Relaxed point defects in LiSiAlTe4 (I-4)

Each is one defect in a periodic cell, named by the atoms that it adds and removes. Nearby atoms may have rearranged, and its site needn't be the most stable one. Unless it was free, the lattice is the bulk crystal's, which may come from another functional.

Al in place of one Te atom (Al9Li8Si8Te31, charge -2, atomic moments summing to 0.3 μB), loosely relaxed in r2SCAN+rVV10:
56
Lattice="-12.3619 0 0 0 -12.3619 0 -6.1809 -6.1809 11.1752" pbc="T T T"
Li -6.213 -12.362 0.013
Si -3.113 -9.299 0.049
Si -3.088 -3.124 0.043
Li -12.245 -12.326 0.267
Te -7.815 -7.566 1.22
Te -4.551 -10.761 1.542
Te -1.698 -7.843 1.531
Te -10.65 -4.646 1.469
Te -7.901 -1.644 1.5
Te -1.723 -1.599 1.523
Te -4.43 -4.629 1.57
Al -10.306 -10.653 1.691
Al -12.349 -9.501 2.736
Al -6.457 -9.234 2.651
Al -12.355 -3.12 2.787
Al -6.169 -3.098 2.862
Te -8.302 -10.893 3.502
Te -10.868 -13.713 4.05
Te -4.789 -13.693 4.149
Te -4.827 -7.716 4.111
Te -10.953 -7.627 4.052
Te -7.719 -4.848 4.102
Te -13.971 -11.032 4.175
Te -13.86 -4.777 4.159
Si -6.354 -12.085 5.549
Li -9.3 -9.287 5.479
Li -9.21 -15.386 5.603
Li -3.14 -15.366 5.599
Si -12.382 -12.373 5.587
Si -12.324 -6.184 5.593
Si -6.219 -6.228 5.595
Li -3.154 -9.299 5.694
Te -13.636 -13.938 7.112
Te -7.496 -13.868 7.102
Te -10.957 -10.886 7.069
Te -7.554 -7.778 7.086
Te -13.715 -7.69 7.078
Te -10.888 -4.7 7.074
Te -4.819 -4.713 7.063
Te -4.71 -10.926 7.212
Al -15.341 -12.391 8.417
Al -9.238 -12.437 8.358
Al -15.42 -6.176 8.398
Al -9.226 -6.236 8.421
Te -13.864 -16.82 9.59
Te -16.871 -14.11 9.647
Te -10.759 -14.125 9.678
Te -7.779 -10.677 9.706
Te -13.872 -10.565 9.655
Te -10.778 -7.922 9.727
Te -7.738 -16.903 9.802
Te -16.965 -7.823 9.761
Li -18.524 -12.474 11.145
Li -12.204 -12.252 11.056
Si -15.387 -15.487 11.17
Si -15.451 -9.298 11.159

Si in place of one Te atom (Al8Li8Si9Te31, charge -2), loosely relaxed in r2SCAN+rVV10:
56
Lattice="-12.3619 0 0 0 -12.3619 0 -6.1809 -6.1809 11.1752" pbc="T T T"
Li -6.206 -12.331 0.01
Si -9.318 -9.265 0.11
Si -3.054 -9.289 0.097
Si -3.063 -3.109 0.05
Li -12.033 -12.347 0.33
Te -7.839 -7.541 1.24
Te -7.92 -1.642 1.447
Te -10.654 -4.643 1.474
Te -4.426 -4.632 1.547
Te -1.688 -1.579 1.52
Si -10.402 -10.69 1.569
Te -4.544 -10.736 1.562
Te -1.631 -7.834 1.584
Al -6.494 -9.24 2.65
Al -12.097 -9.363 2.733
Al -12.36 -3.125 2.805
Al -6.176 -3.086 2.801
Te -8.393 -10.917 3.423
Te -10.844 -13.78 4.105
Te -4.795 -13.67 4.08
Te -13.779 -10.941 4.113
Te -4.857 -7.72 4.106
Te -10.844 -7.488 4.149
Te -7.703 -4.807 4.102
Te -13.864 -4.785 4.177
Si -6.398 -12.085 5.429
Li -9.278 -9.304 5.492
Li -3.157 -15.345 5.567
Si -12.347 -12.38 5.593
Li -15.459 -9.31 5.633
Si -6.215 -6.203 5.591
Li -9.222 -15.433 5.66
Si -12.329 -6.144 5.657
Te -7.491 -13.833 7.043
Te -13.663 -13.927 7.102
Te -10.94 -10.894 7.093
Te -4.754 -10.926 7.08
Te -13.726 -7.669 7.111
Te -7.566 -7.732 7.089
Te -4.818 -4.687 7.055
Te -10.933 -4.656 7.169
Al -15.443 -12.429 8.371
Al -9.205 -12.422 8.369
Al -15.451 -6.157 8.427
Al -9.229 -6.204 8.455
Te -13.957 -10.612 9.601
Te -13.967 -16.783 9.693
Te -16.963 -14.117 9.675
Te -10.699 -14.109 9.723
Te -7.752 -10.649 9.701
Te -16.994 -7.879 9.697
Te -10.767 -7.918 9.741
Te -7.709 -16.919 9.853
Li -12.232 -12.24 11.021
Si -15.48 -9.308 11.13
Li -6.191 -12.432 11.165

Si in place of one Te atom (Al8Li8Si9Te31, charge -1, atomic moments summing to 0.3 μB), loosely relaxed in r2SCAN+rVV10:
56
Lattice="-12.3619 0 0 0 -12.3619 0 -6.1809 -6.1809 11.1752" pbc="T T T"
Si -3.056 -9.265 0.031
Li -12.365 -6.206 0.034
Si -9.285 -3.083 0.003
Si -3.089 -3.088 0.014
Li -12.24 -12.405 0.135
Si -9.394 -9.368 0.137
Si -10.669 -10.814 1.41
Te -4.469 -10.781 1.487
Te -7.906 -7.754 1.457
Te -1.682 -7.801 1.547
Te -10.623 -4.608 1.514
Te -4.469 -4.605 1.497
Te -7.929 -1.552 1.487
Te -1.718 -1.589 1.517
Al -12.178 -9.372 2.663
Al -6.205 -9.251 2.747
Al -12.336 -3.079 2.816
Al -6.21 -3.087 2.769
Te -7.757 -10.983 3.999
Te -10.842 -13.686 4.084
Te -4.706 -13.712 4.058
Te -13.829 -10.944 4.079
Te -4.692 -7.552 4.092
Te -10.864 -7.529 4.076
Te -13.846 -4.779 4.142
Te -7.71 -4.802 4.089
Si -6.234 -12.338 5.531
Li -9.283 -9.25 5.547
Li -9.29 -15.445 5.591
Li -3.1 -15.417 5.607
Si -12.384 -12.345 5.575
Li -15.419 -9.264 5.576
Si -12.334 -6.181 5.613
Si -6.19 -6.168 5.585
Te -4.818 -10.861 7.029
Te -13.708 -13.876 7.102
Te -7.561 -13.86 7.055
Te -10.982 -10.846 7.059
Te -13.713 -7.689 7.106
Te -7.551 -7.696 7.073
Te -10.971 -4.66 7.115
Te -4.81 -4.67 7.084
Al -15.483 -12.386 8.38
Al -9.273 -12.359 8.373
Al -15.431 -6.161 8.413
Al -9.242 -6.173 8.406
Te -7.722 -16.851 9.748
Te -13.994 -16.761 9.693
Te -16.957 -14.075 9.726
Te -10.751 -14.1 9.682
Te -13.973 -10.646 9.677
Te -7.762 -10.644 9.694
Te -16.961 -7.902 9.674
Te -10.774 -7.89 9.698
Li -12.404 -18.498 11.139
Li -12.358 -12.375 11.154

Si in place of one Li atom (Al8Li7Si9Te32, charge +3), relaxed in r2SCAN+rVV10:
56
Lattice="-12.3619 0 0 0 -12.3619 0 -6.1809 -6.1809 11.1752" pbc="T T T"
Li -6.186 -12.348 0.014
Li -6.162 -6.19 0.046
Si -3.048 -9.306 0.139
Si -9.314 -3.063 0.134
Te -10.736 -10.906 1.452
Te -8.047 -7.888 1.484
Te -1.677 -7.757 1.533
Te -10.659 -4.624 1.548
Te -4.301 -4.475 1.511
Te -7.925 -1.521 1.538
Te -1.597 -1.469 1.456
Te -4.424 -10.854 1.558
Al -6.188 -9.296 2.774
Al -6.184 -3.079 2.785
Al -12.453 -9.302 2.914
Al -12.249 -3.075 2.925
Te -4.678 -7.491 3.955
Te -7.716 -4.844 3.992
Te -4.685 -13.741 4.106
Te -7.701 -10.969 4.114
Te -10.851 -7.586 4.101
Te -13.878 -4.767 4.106
Te -10.808 -13.65 4.157
Te -13.915 -11.061 4.156
Li -3.133 -9.227 5.495
Si -6.19 -6.178 5.487
Li -9.221 -3.098 5.542
Li -15.427 -15.4 5.648
Si -6.184 -12.347 5.589
Si -12.366 -6.181 5.584
Si -12.368 -12.359 5.681
Li -9.295 -9.309 5.657
Te -4.773 -10.833 7.047
Te -7.469 -7.739 7.02
Te -4.887 -4.627 7.004
Te -7.551 -13.855 7.081
Te -13.77 -7.707 7.062
Te -10.961 -4.667 7.064
Te -13.679 -13.896 7.19
Te -11.04 -10.835 7.183
Al -9.246 -6.278 8.248
Al -15.479 -6.091 8.239
Al -15.461 -12.362 8.374
Al -9.264 -12.353 8.393
Te -13.945 -16.854 9.618
Te -17.03 -14.098 9.614
Te -7.71 -10.608 9.627
Te -10.791 -7.851 9.643
Te -7.646 -16.923 9.72
Te -10.663 -14.225 9.68
Te -14.059 -10.503 9.672
Te -17.071 -7.794 9.719
Si -15.498 -15.494 11.025
Si -9.239 -9.215 11.042
Li -6.176 -12.355 11.162
Si -18.538 -6.181 11.172

Si in place of one Li atom (Al8Li7Si9Te32, charge +2, atomic moments summing to 0.6 μB), relaxed in r2SCAN+rVV10:
56
Lattice="-12.3619 0 0 0 -12.3619 0 -6.1809 -6.1809 11.1752" pbc="T T T"
Li -6.187 -12.352 0.005
Si -3.026 -9.31 0.098
Si -9.329 -3.057 0.102
Si -12.352 -12.365 0.183
Te -4.431 -10.823 1.53
Te -10.574 -10.732 1.476
Te -7.877 -7.723 1.466
Te -1.693 -7.74 1.518
Te -10.664 -4.622 1.533
Te -4.462 -4.644 1.487
Te -1.772 -1.63 1.469
Te -7.921 -1.545 1.527
Al -6.152 -9.248 2.78
Al -6.21 -3.126 2.781
Al -12.393 -9.267 2.852
Al -12.336 -3.103 2.866
Te -4.691 -13.759 4.065
Te -10.853 -13.678 4.075
Te -13.889 -11.024 4.088
Te -7.68 -10.961 4.073
Te -10.848 -7.567 4.116
Te -4.654 -7.509 4.061
Te -13.89 -4.806 4.122
Te -7.723 -4.832 4.082
Li -3.085 -9.25 5.543
Li -15.442 -15.415 5.621
Si -12.37 -12.358 5.609
Si -6.177 -12.352 5.553
Li -9.279 -9.307 5.628
Si -12.363 -6.18 5.607
Si -6.188 -6.179 5.556
Li -9.273 -3.075 5.555
Te -7.54 -13.869 7.045
Te -4.792 -10.84 7.031
Te -4.865 -4.621 7.045
Te -13.692 -13.875 7.132
Te -11.028 -10.856 7.128
Te -13.758 -7.687 7.102
Te -7.495 -7.745 7.057
Te -10.954 -4.68 7.095
Al -9.252 -12.37 8.349
Al -15.461 -12.349 8.349
Al -9.249 -6.281 8.329
Al -15.471 -6.083 8.317
Te -10.648 -14.222 9.639
Te -16.98 -14.065 9.643
Te -7.761 -10.636 9.648
Te -14.065 -10.502 9.641
Te -7.632 -16.943 9.744
Te -13.928 -16.806 9.654
Te -10.817 -7.9 9.663
Te -17.074 -7.777 9.743
Li -12.341 -12.367 11.037
Si -15.4 -15.366 11.095
Si -9.344 -9.338 11.102
Li -6.181 -12.352 11.163

Si in place of one Al atom (Al15Li16Si17Te64, charge +1), relaxed in r2SCAN+rVV10:
112
Lattice="0 -12.3619 -11.1752 -12.3619 0 -11.1752 12.3619 0 -11.1752" pbc="T T T"
Te -1.45 -10.943 -29.463
Li 3.111 -9.293 -27.929
Te -4.821 -10.835 -26.447
Te 1.374 -10.834 -26.431
Te -1.38 -7.709 -26.434
Al -3.093 -12.339 -25.144
Al 3.087 -6.204 -25.143
Te -7.801 -10.651 -23.792
Te -1.582 -10.633 -23.837
Te 4.606 -10.633 -23.845
Te -4.611 -7.914 -23.841
Te 1.579 -7.911 -23.836
Te -1.582 -4.462 -23.847
Li 6.159 -6.17 -22.35
Li 0.002 -12.36 -22.34
Si -3.09 -9.262 -22.342
Si 3.089 -9.281 -22.343
Si 9.272 -9.338 -22.349
Li -6.177 -6.178 -22.343
Li -0.003 -6.183 -22.339
Te -4.456 -10.781 -20.859
Te 4.451 -7.761 -20.859
Te -4.452 -4.605 -20.853
Te 1.732 -4.606 -20.855
Te 1.727 -10.788 -20.846
Te 7.9 -10.806 -20.832
Te -10.689 -10.73 -20.825
Te -1.731 -7.754 -20.844
Te -7.909 -7.74 -20.828
Te -1.726 -1.59 -20.849
Al -6.169 -9.273 -19.55
Al -0.003 -9.273 -19.557
Al 6.162 -9.273 -19.553
Al -0.003 -3.107 -19.56
Al 6.177 -3.091 -19.546
Te -7.685 -10.995 -18.262
Te -1.516 -10.998 -18.265
Te 4.665 -11.004 -18.255
Te -10.917 -7.603 -18.289
Te -4.669 -7.54 -18.257
Te 1.512 -7.545 -18.269
Te 7.678 -7.549 -18.266
Te -1.51 -4.817 -18.252
Te 4.669 -4.817 -18.257
Te 1.53 -1.367 -18.284
Te -7.691 -4.808 -18.246
Te -4.674 -1.375 -18.248
Si 6.181 -12.359 -16.761
Li -3.091 -9.274 -16.765
Li 3.087 -9.268 -16.766
Li 9.249 -9.245 -16.759
Si -6.183 -6.183 -16.76
Si 0.008 -6.182 -16.769
Si 6.176 -6.18 -16.76
Si 12.297 -6.179 -16.763
Li -3.103 -3.11 -16.756
Li 3.093 -3.095 -16.758
Si 0.062 -0.002 -16.761
Si 6.182 -0.002 -16.76
Te -4.815 -10.852 -15.265
Te 1.356 -10.848 -15.275
Te -7.544 -7.706 -15.271
Te -1.361 -7.694 -15.277
Te 4.81 -7.692 -15.267
Te -10.984 -4.704 -15.321
Te 1.353 -4.659 -15.269
Te 7.544 -4.667 -15.273
Te -1.383 -1.477 -15.319
Te 4.815 -1.515 -15.272
Te -4.822 -4.688 -15.248
Te -7.544 -1.491 -15.248
Al 3.066 -12.36 -13.971
Al -3.071 -6.182 -13.971
Al 3.089 -6.163 -13.983
Al 9.25 -6.18 -13.956
Al 3.105 -0.006 -13.956
Al 9.267 -0.021 -13.984
Te -1.566 -10.653 -12.683
Te 1.561 -7.89 -12.679
Te -7.785 -4.454 -12.69
Te -1.57 -4.455 -12.666
Te 4.602 -4.46 -12.666
Te -10.795 -1.727 -12.668
Te -4.582 -1.725 -12.687
Te 1.58 -1.724 -12.668
Te 7.759 -1.725 -12.665
Te -4.564 -7.891 -12.614
Si 3.086 -9.208 -11.174
Li 0.018 -6.157 -11.168
Si -9.276 -3.089 -11.177
Si -3.09 -3.09 -11.177
Si 3.093 -3.09 -11.175
Si 9.268 -3.096 -11.177
Li -6.164 -0.009 -11.173
Li 6.172 -0.007 -11.171
Li 12.337 -0.021 -11.173
Te -4.466 -4.6 -9.692
Te 1.722 -4.593 -9.673
Te -7.903 -1.579 -9.689
Te -1.737 -1.573 -9.68
Te 4.449 -1.58 -9.676
Te -1.683 -7.815 -9.645
Si -0.003 -9.273 -8.388
Al -0.003 -3.075 -8.386
Al 6.179 -3.093 -8.391
Te -1.534 -4.813 -7.11
Te -4.674 -1.362 -7.086
Te 1.507 -1.365 -7.079
Li -3.096 -3.085 -5.586
Li 3.101 -3.069 -5.581
Si -0.01 0.001 -5.594
Te -1.357 -1.522 -4.096

One Li vacancy (Al16Li15Si16Te64, charge -1), relaxed in r2SCAN+rVV10:
111
Lattice="0 -12.3619 -11.1752 -12.3619 0 -11.1752 12.3619 0 -11.1752" pbc="T T T"
Te -1.504 -10.99 -29.447
Te 1.368 -10.859 -26.452
Te -1.374 -7.685 -26.45
Te -4.812 -10.85 -26.449
Al -3.089 -6.176 -25.133
Te -7.769 -10.628 -23.851
Te -1.585 -10.64 -23.845
Te 4.602 -10.644 -23.842
Te -4.603 -7.909 -23.847
Te 1.584 -7.902 -23.849
Te -1.594 -4.459 -23.835
Si 3.093 -9.267 -22.354
Li -6.194 -12.354 -22.347
Si -9.284 -9.299 -22.318
Si -3.093 -9.27 -22.349
Li -6.179 -6.18 -22.343
Li 0.01 -6.167 -22.347
Si -3.073 -3.062 -22.319
Te -10.714 -10.831 -20.966
Te -1.647 -1.531 -20.962
Te -4.457 -10.781 -20.854
Te 1.724 -10.776 -20.859
Te 7.907 -10.77 -20.87
Te -7.898 -7.761 -20.854
Te -1.718 -7.759 -20.861
Te 4.45 -7.755 -20.853
Te -4.461 -4.599 -20.857
Te 1.735 -4.592 -20.854
Al -6.192 -9.275 -19.554
Al 0 -9.27 -19.551
Al 6.187 -9.273 -19.573
Al -6.168 -3.088 -19.554
Al -0.025 -3.062 -19.607
Te -7.7 -11.011 -18.27
Te 4.68 -10.984 -18.253
Te -10.855 -7.555 -18.27
Te 1.51 -7.549 -18.255
Te 7.689 -7.548 -18.264
Te -1.504 -4.807 -18.268
Te 4.674 -4.814 -18.26
Te -4.658 -1.351 -18.273
Te 1.508 -1.372 -18.271
Te -1.501 -10.993 -18.247
Te -4.673 -7.562 -18.249
Te -7.685 -4.801 -18.249
Si -6.176 -12.355 -16.761
Li -9.273 -9.276 -16.775
Li 9.278 -9.275 -16.771
Si -12.353 -6.183 -16.766
Si -6.178 -6.181 -16.763
Si -0.006 -6.178 -16.767
Si 6.182 -6.181 -16.765
Li -3.086 -3.086 -16.775
Li 3.086 -3.086 -16.77
Si -6.181 -0.007 -16.762
Si 0.002 0.001 -16.79
Li -3.083 -9.275 -16.74
Li 3.086 -9.276 -16.75
Li -9.276 -3.087 -16.742
Li 9.276 -3.085 -16.75
Te -4.809 -10.855 -15.255
Te 1.37 -10.853 -15.254
Te -7.558 -7.688 -15.278
Te -1.347 -7.702 -15.255
Te 4.816 -7.689 -15.269
Te -11.014 -4.659 -15.252
Te -4.803 -4.674 -15.275
Te 1.376 -4.676 -15.273
Te 7.546 -4.672 -15.266
Te -7.554 -1.504 -15.259
Te -1.365 -1.503 -15.281
Te 4.814 -1.511 -15.275
Al -9.274 -6.169 -13.973
Al -3.087 -6.194 -13.973
Al 3.089 -6.187 -13.957
Al -3.091 -0.001 -13.977
Al 3.093 0 -13.976
Al -3.061 -12.337 -13.919
Al -9.3 -0.024 -13.918
Te -4.596 -7.899 -12.669
Te 1.596 -7.904 -12.658
Te -7.764 -4.463 -12.67
Te -1.581 -4.459 -12.677
Te 4.605 -4.453 -12.674
Te -4.6 -1.717 -12.665
Te 1.587 -1.722 -12.668
Te 7.773 -1.733 -12.675
Te -1.528 -10.718 -12.564
Te -10.833 -1.641 -12.563
Si -3.058 -9.287 -11.209
Li -6.181 -6.181 -11.176
Li -0.006 -6.194 -11.172
Si -9.302 -3.072 -11.21
Si -3.09 -3.095 -11.18
Si 3.097 -3.091 -11.174
Li 0.001 0 -11.172
Li 6.197 -0.007 -11.174
Te -1.733 -7.768 -9.677
Te -4.451 -4.606 -9.681
Te 1.72 -4.601 -9.688
Te -7.908 -1.591 -9.692
Te -1.724 -1.585 -9.683
Te 4.46 -1.58 -9.678
Al 0.026 -9.299 -8.433
Al -6.188 -3.089 -8.397
Al 0 -3.093 -8.376
Te -1.509 -4.812 -7.077
Te -4.677 -1.378 -7.08
Te 1.502 -1.37 -7.074
Si 0.002 0 -5.563
Te -1.37 -1.507 -4.083

Al in place of one Si atom (Al17Li16Si15Te64, charge -1), relaxed in r2SCAN+rVV10:
112
Lattice="0 -12.3619 -11.1752 -12.3619 0 -11.1752 12.3619 0 -11.1752" pbc="T T T"
Te -1.556 -10.939 -29.462
Li -3.084 -9.293 -27.929
Li 3.068 -9.274 -27.933
Te -4.831 -10.869 -26.432
Te 1.414 -10.803 -26.411
Te -1.357 -7.694 -26.442
Al 3.101 -12.302 -25.165
Al 9.272 -12.359 -25.135
Al 3.092 -6.18 -25.137
Te -1.597 -10.653 -23.879
Te -7.772 -10.635 -23.837
Te 4.635 -10.629 -23.814
Te -4.595 -7.9 -23.846
Te 1.59 -7.883 -23.821
Te -1.581 -4.462 -23.843
Si -3.085 -9.291 -22.369
Si 3.106 -9.261 -22.352
Si 3.1 -3.104 -22.35
Li -6.183 -12.355 -22.347
Si -9.289 -9.276 -22.335
Li -0.007 -6.185 -22.347
Li 6.182 -6.181 -22.346
Si -3.074 -3.087 -22.336
Li 0.001 0 -22.306
Te -4.458 -10.784 -20.859
Te 1.723 -10.78 -20.875
Te 7.886 -10.775 -20.881
Te -7.898 -7.766 -20.859
Te -1.731 -7.773 -20.866
Te -4.463 -4.6 -20.859
Te 1.736 -4.636 -20.888
Te -10.648 -10.764 -20.824
Te 4.452 -7.749 -20.84
Te -1.714 -1.599 -20.826
Al -6.181 -9.279 -19.551
Al 0.005 -9.272 -19.567
Al 6.182 -9.27 -19.563
Al 12.305 -9.26 -19.538
Al 0.059 -3.101 -19.542
Te -7.692 -10.997 -18.258
Te -1.506 -10.994 -18.261
Te 4.668 -10.993 -18.267
Te 1.511 -7.557 -18.254
Te -10.865 -7.531 -18.271
Te -4.674 -7.546 -18.258
Te -7.688 -4.815 -18.258
Te -1.494 -4.83 -18.274
Te -4.672 -1.363 -18.26
Te 1.554 -1.416 -18.292
Te 7.696 -7.559 -18.248
Te 4.666 -4.802 -18.248
Si 6.175 -12.359 -16.767
Li -3.086 -9.267 -16.762
Li 3.096 -9.275 -16.757
Si -6.181 -6.181 -16.757
Si -0.004 -6.185 -16.762
Si 6.181 -6.181 -16.773
Li -3.069 -3.088 -16.765
Li 3.084 -3.066 -16.759
Li 9.268 -3.086 -16.757
Al -0.001 -0.001 -16.763
Te -4.807 -10.851 -15.273
Te 1.366 -10.855 -15.266
Te -7.555 -7.694 -15.277
Te -1.366 -7.697 -15.261
Te 4.818 -7.689 -15.269
Te -10.995 -4.666 -15.261
Te -4.805 -4.668 -15.278
Te 1.359 -4.67 -15.269
Te 7.544 -4.674 -15.27
Te -7.554 -1.514 -15.273
Te 4.831 -1.496 -15.256
Te -1.419 -1.56 -15.24
Al -3.092 -6.182 -13.962
Al 3.083 -6.182 -13.976
Al 9.278 -6.183 -13.977
Al -3.102 -0.061 -13.987
Al -9.271 -0.005 -13.961
Te -1.584 -10.644 -12.652
Te -4.613 -7.908 -12.684
Te 1.579 -7.903 -12.669
Te -7.748 -4.453 -12.685
Te 4.595 -4.463 -12.672
Te -10.778 -1.719 -12.653
Te 1.601 -1.709 -12.704
Te 7.771 -1.73 -12.662
Te -1.588 -4.48 -12.644
Te -4.636 -1.735 -12.639
Si -3.1 -9.257 -11.175
Li 0.009 -6.18 -11.172
Li 6.181 -6.181 -11.175
Si -3.106 -3.101 -11.177
Si 3.085 -3.074 -11.194
Li 0.002 -0.001 -11.211
Li 6.186 -0.008 -11.171
Te -1.734 -7.728 -9.711
Te -4.451 -4.615 -9.664
Te 1.731 -4.594 -9.692
Te -7.885 -1.588 -9.705
Te -1.72 -1.584 -9.7
Te 4.458 -1.58 -9.685
Al -6.181 -3.093 -8.388
Al -0.003 -3.092 -8.392
Al 6.18 -3.086 -8.378
Te -1.51 -4.805 -7.078
Te -4.668 -1.367 -7.091
Te 1.506 -1.368 -7.088
Si 0.004 -6.177 -5.586
Li 3.087 -3.094 -5.587
Si -6.178 -0.002 -5.591
Si 0 -0.001 -5.589
Te -1.365 -1.508 -4.09
